Relaxed surfaces of Sr4Sb6O19 (I23)

Miller indices refer to the conventional cell with roughly a = 9.4 Å. A slab's termination, or an adsorbate's site, needn't be the most stable one. Unless it was free, the lattice is the bulk crystal's, which may come from another functional.

A (210) slab (95 O, 30 Sb and 20 Sr atoms), relaxed in r2SCAN+rVV10 with the first 72 atoms held:
145
Lattice="9.3374 0 0 0 20.879 0 0 0 29.0552" pbc="T T F"
O 4.537 6.642 11.98
O 7.777 19.877 12.113
O 1.561 20.113 12.231
Sr 3.291 11.055 12.252
O 0.132 17.721 12.3
O 0 4.176 12.492
O 3.356 4.176 12.492
O 5.982 4.176 12.492
Sb 3.151 14.615 12.492
Sb 6.187 14.615 12.492
O 0.132 11.51 12.684
Sr 3.291 18.175 12.732
O 1.561 9.118 12.752
O 7.777 9.354 12.87
O 4.537 1.709 13.004
Sr 1.377 2.328 13.108
O 4.669 15.79 13.079
O 7.36 16.07 13.072
Sb 0 15.973 13.171
Sb 0 19.47 13.222
O 1.977 15.952 13.308
O 4.669 8.939 13.405
O 0 14.028 13.666
Sb 4.669 3.497 13.849
O 6.646 7.015 13.764
Sb 4.669 6.994 13.901
O 2.692 6.897 14
O 0 7.177 13.993
Sr 6.046 20.639 13.964
O 9.206 0.378 14.068
O 3.108 13.613 14.201
Sr 7.96 4.792 14.34
O 6.229 13.849 14.319
O 4.801 11.457 14.387
Sb 1.518 8.352 14.58
Sb 7.82 8.352 14.58
O 1.313 18.791 14.58
O 4.669 18.791 14.58
O 8.025 18.791 14.58
O 6.229 2.854 14.84
O 4.801 5.246 14.772
Sr 7.96 11.911 14.82
O 3.108 3.09 14.958
O 9.206 16.325 15.091
O 0 9.526 15.167
O 2.692 9.807 15.16
Sr 6.046 16.943 15.196
Sb 4.669 9.709 15.258
Sb 4.669 13.206 15.31
O 6.646 9.689 15.396
O 0 2.675 15.493
O 4.669 7.764 15.754
O 1.977 0.751 15.852
Sb 0 18.112 15.937
Sb 0 0.73 15.989
O 7.36 0.633 16.088
O 4.669 0.914 16.08
Sr 1.377 14.375 16.052
O 4.537 14.994 16.156
O 7.777 7.349 16.289
O 1.561 7.585 16.407
Sr 3.291 19.407 16.428
O 0.132 5.193 16.475
Sb 3.151 2.088 16.668
Sb 6.187 2.088 16.668
O 0 12.527 16.668
O 3.356 12.527 16.668
O 5.982 12.527 16.668
Sr 3.291 5.648 16.908
O 1.561 17.469 16.928
O 0.132 19.862 16.86
O 7.777 17.705 17.046
Sr 2.263 17.817 7.632
O 4.459 18.767 7.843
O 3.484 15.784 8.218
O 0.558 16.583 8.51
O 6.222 16.71 8.5
O 4.717 0.646 9.179
Sr 1.515 14.589 9.223
Sb 4.694 19.606 9.503
O 6.711 19.569 9.488
O 2.604 19.675 9.452
Sb 4.748 16.201 9.575
O 9.313 19.781 9.718
Sr 8.138 17.158 9.904
Sr 6.733 11.889 9.984
O 9.113 12.812 9.951
O 3.07 5.424 10.076
O 4.895 3.12 10.226
O 6.257 5.604 10.172
O 8.004 9.81 10.335
Sb 1.494 20.842 10.434
O 1.49 10.261 10.505
O 4.554 17.907 10.528
Sb 7.779 20.806 10.45
O 6.171 15.28 10.619
O 9.288 1.241 10.657
O 5.037 10.443 10.656
Sr 7.684 3.698 10.823
O 3.222 15.595 10.783
O 2.584 1.472 10.904
Sb 4.607 1.399 11.003
Sb 4.656 4.926 10.994
O 6.677 1.352 11.086
Sr 6.11 8.378 11.146
O 0 15.229 11.33
O 4.609 20.324 11.46
O 1.975 13.314 11.631
Sb 0.036 9.876 11.663
Sb 9.334 13.25 11.784
Sr 1.625 5.923 11.993
O 7.365 13.137 12.01
O 4.661 13.422 11.959
O 4.453 10.084 17.146
Sr 1.613 10.768 17.145
O 7.375 3.497 17.212
O 4.646 3.233 17.256
O 2 3.448 17.423
Sb 9.332 3.448 17.444
Sb 9.253 6.877 17.429
O 4.738 17.256 17.561
O 9.286 1.45 17.842
Sb 4.632 11.775 18.146
Sb 4.624 15.349 18.156
O 6.708 15.356 18.206
O 5.034 19.74 18.227
O 3.069 0.867 18.286
O 2.61 15.33 18.288
Sr 7.699 13.008 18.35
O 6.203 1.236 18.545
O 0.022 15.53 18.585
Sb 7.846 16.791 18.739
Sr 7.873 20.334 18.677
Sb 1.566 16.868 18.753
O 4.8 13.633 18.932
O 9.328 4.389 19.078
O 3.029 11.302 19.071
O 6.194 11.331 19.136
Sb 4.592 0.422 19.419
O 0.026 17.921 19.401
O 2.739 18.237 19.358
Sb 4.757 18.156 19.407
O 6.775 18.075 19.659
O 4.665 16.29 19.947
O 4.694 19.602 20.724

A (301) slab (76 O, 24 Sb and 16 Sr atoms), relaxed in r2SCAN+rVV10 with the first 56 atoms held:
116
Lattice="9.3374 0 0 4.6687 14.7637 0 0 0 29.3652" pbc="T T F"
O 3.108 8.501 11.962
Sr 7.96 4.163 12.107
O 6.229 8.417 12.213
O 9.337 9.089 12.298
Sr 10.715 13.893 12.447
O 4.801 3.8 12.618
Sb 6.187 10.335 12.713
Sb 12.488 10.335 12.713
O 9.469 2.106 12.807
Sr 10.715 6.777 12.979
O 9.337 11.58 13.128
O 6.229 12.252 13.213
Sr 3.291 1.742 13.318
O 12.445 12.169 13.463
O 4.537 6.761 13.605
Sb 4.669 13.324 13.709
O 4.669 9.919 13.958
O 2.692 4.798 14.143
O 1.313 0 14.189
O 4.669 0 14.189
O 8.025 0 14.189
Sb 4.669 4.909 14.225
O 6.646 5.048 14.227
O 11.314 9.716 14.152
Sb 9.337 9.855 14.153
O 7.36 9.966 14.235
O 9.337 4.844 14.42
Sb 9.337 1.44 14.669
O 9.206 8.003 14.773
O 7.777 2.595 14.915
Sr 7.96 13.022 15.06
O 1.561 2.512 15.165
O 4.669 3.184 15.25
Sr 6.046 7.987 15.4
O 4.801 12.658 15.571
Sb 1.518 4.429 15.665
Sb 7.82 4.429 15.665
O 9.469 10.964 15.76
Sr 6.046 0.871 15.931
O 4.669 5.675 16.081
O 10.898 6.346 16.166
Sr 12.629 10.6 16.271
O 7.777 6.263 16.416
O 9.206 0.855 16.558
Sb 9.337 7.418 16.662
O 9.337 4.014 16.911
O 6.646 3.81 17.104
Sb 4.669 3.949 17.105
O 4.669 8.858 17.142
O 8.025 8.858 17.142
O 10.65 8.858 17.142
O 12.029 13.656 17.096
O 2.692 4.061 17.188
Sb 4.669 13.767 17.178
O 6.646 13.906 17.179
O 9.337 13.703 17.373
O 9.161 3.966 7.713
O 7.355 1.774 8.182
O 1.873 2.342 8.314
O 4.713 1.895 8.39
Sb 9.248 2.253 8.423
O 7.608 14.36 8.804
O 9.417 0.466 9.279
Sb 3.13 1.317 9.429
Sr 10.597 4.902 9.477
O 9.347 9.756 9.638
Sb 6.145 1.713 9.665
O 3.213 3.49 10.148
O 6.241 3.614 10.207
O 9.238 2.886 10.314
Sr 6.71 12.951 10.419
Sr 8.135 7.956 10.528
Sb 4.637 4.491 10.82
O 9.152 12.738 10.759
O 4.68 1.153 10.857
O 5.87 6.091 10.951
O 2.04 1.052 11.132
O 7.329 1.088 11.111
O 3.359 6.013 11.094
Sb 9.409 10.893 11.15
Sb 9.379 1.043 11.16
O 9.334 5.945 11.204
O 7.355 10.63 11.218
O 11.355 10.985 11.323
O 4.69 10.673 11.504
Sb 4.646 7.399 11.818
O 4.626 13.971 11.803
Sb 9.349 10.304 17.523
O 4.576 2.1 17.683
Sr 3.135 7.078 17.89
O 7.839 11.374 18.002
O 10.878 11.272 18.15
O 4.625 12.041 18.152
Sr 1.38 2.014 18.318
O 9.634 6.785 18.446
O 4.682 5.04 18.735
Sb 10.85 13.229 18.655
Sb 7.823 13.325 18.693
Sr 5.917 10.016 18.842
O 4.711 14.527 18.997
O 6.176 0.43 19.219
Sr 8.264 4.915 19.171
O 3.126 0.426 19.428
Sb 4.664 1.571 19.543
O 9.335 12.893 19.832
O 9.231 2.89 19.852
O 6.618 12.621 19.989
O 12.038 12.969 20.114
O 3.456 2.961 20.17
Sb 4.653 12.746 20.191
O 6 2.754 20.411
Sb 4.945 4.464 20.644
O 4.667 10.906 20.664
Sr 8.142 1.063 20.765
O 6.498 5.529 20.769
O 4.643 13.924 21.683

A (301) slab (76 O, 24 Sb and 16 Sr atoms), relaxed in r2SCAN+rVV10 with the first 56 atoms held:
116
Lattice="9.3374 0 0 4.6687 14.7637 0 0 0 29.3652" pbc="T T F"
O 3.108 8.501 11.962
Sr 7.96 4.163 12.107
O 6.229 8.417 12.213
O 9.337 9.089 12.298
Sr 10.715 13.893 12.447
O 4.801 3.8 12.618
Sb 6.187 10.335 12.713
Sb 12.488 10.335 12.713
O 9.469 2.106 12.807
Sr 10.715 6.777 12.979
O 9.337 11.58 13.128
O 6.229 12.252 13.213
Sr 3.291 1.742 13.318
O 12.445 12.169 13.463
O 4.537 6.761 13.605
Sb 4.669 13.324 13.709
O 4.669 9.919 13.958
O 2.692 4.798 14.143
O 1.313 0 14.189
O 4.669 0 14.189
O 8.025 0 14.189
Sb 4.669 4.909 14.225
O 6.646 5.048 14.227
O 11.314 9.716 14.152
Sb 9.337 9.855 14.153
O 7.36 9.966 14.235
O 9.337 4.844 14.42
Sb 9.337 1.44 14.669
O 9.206 8.003 14.773
O 7.777 2.595 14.915
Sr 7.96 13.022 15.06
O 1.561 2.512 15.165
O 4.669 3.184 15.25
Sr 6.046 7.987 15.4
O 4.801 12.658 15.571
Sb 1.518 4.429 15.665
Sb 7.82 4.429 15.665
O 9.469 10.964 15.76
Sr 6.046 0.871 15.931
O 4.669 5.675 16.081
O 10.898 6.346 16.166
Sr 12.629 10.6 16.271
O 7.777 6.263 16.416
O 9.206 0.855 16.558
Sb 9.337 7.418 16.662
O 9.337 4.014 16.911
O 6.646 3.81 17.104
Sb 4.669 3.949 17.105
O 4.669 8.858 17.142
O 8.025 8.858 17.142
O 10.65 8.858 17.142
O 12.029 13.656 17.096
O 2.692 4.061 17.188
Sb 4.669 13.767 17.178
O 6.646 13.906 17.179
O 9.337 13.703 17.373
O 9.162 3.964 7.713
O 7.354 1.772 8.181
O 1.874 2.339 8.313
O 4.713 1.892 8.388
Sb 9.248 2.25 8.423
O 7.605 14.357 8.801
O 9.416 0.464 9.28
Sb 3.13 1.314 9.428
Sr 10.597 4.9 9.477
O 9.345 9.756 9.638
Sb 6.145 1.713 9.664
O 3.214 3.489 10.148
O 6.24 3.613 10.206
O 9.238 2.885 10.313
Sr 6.706 12.951 10.421
Sr 8.134 7.952 10.53
Sb 4.637 4.491 10.82
O 9.149 12.737 10.759
O 4.679 1.151 10.855
O 5.87 6.091 10.95
O 2.039 1.05 11.13
O 7.329 1.087 11.11
O 3.36 6.014 11.093
Sb 9.379 1.043 11.161
O 9.333 5.945 11.203
O 7.355 10.63 11.217
Sb 9.408 10.893 11.153
O 11.354 10.984 11.321
O 4.69 10.673 11.504
Sb 4.646 7.398 11.818
O 4.626 13.97 11.803
Sb 9.351 10.304 17.523
O 4.587 2.096 17.671
Sr 3.141 7.073 17.89
O 7.837 11.373 17.992
O 10.879 11.274 18.151
O 4.618 12.04 18.151
Sr 1.363 2.033 18.349
O 9.628 6.785 18.447
O 4.696 5.041 18.732
Sb 10.847 13.233 18.655
Sb 7.82 13.321 18.692
Sr 5.916 10.02 18.846
O 4.712 14.525 19.001
O 6.16 0.433 19.212
Sr 8.228 4.928 19.163
O 3.115 0.416 19.426
Sb 4.643 1.573 19.534
O 9.168 2.887 19.845
O 9.332 12.886 19.83
O 6.614 12.601 19.977
O 3.416 2.969 20.096
O 12.037 12.993 20.115
Sb 4.652 12.747 20.186
O 5.946 2.728 20.47
Sb 4.907 4.466 20.659
O 4.639 10.904 20.657
Sr 8.1 1.047 20.772
O 6.487 5.496 20.783
O 4.654 13.921 21.684
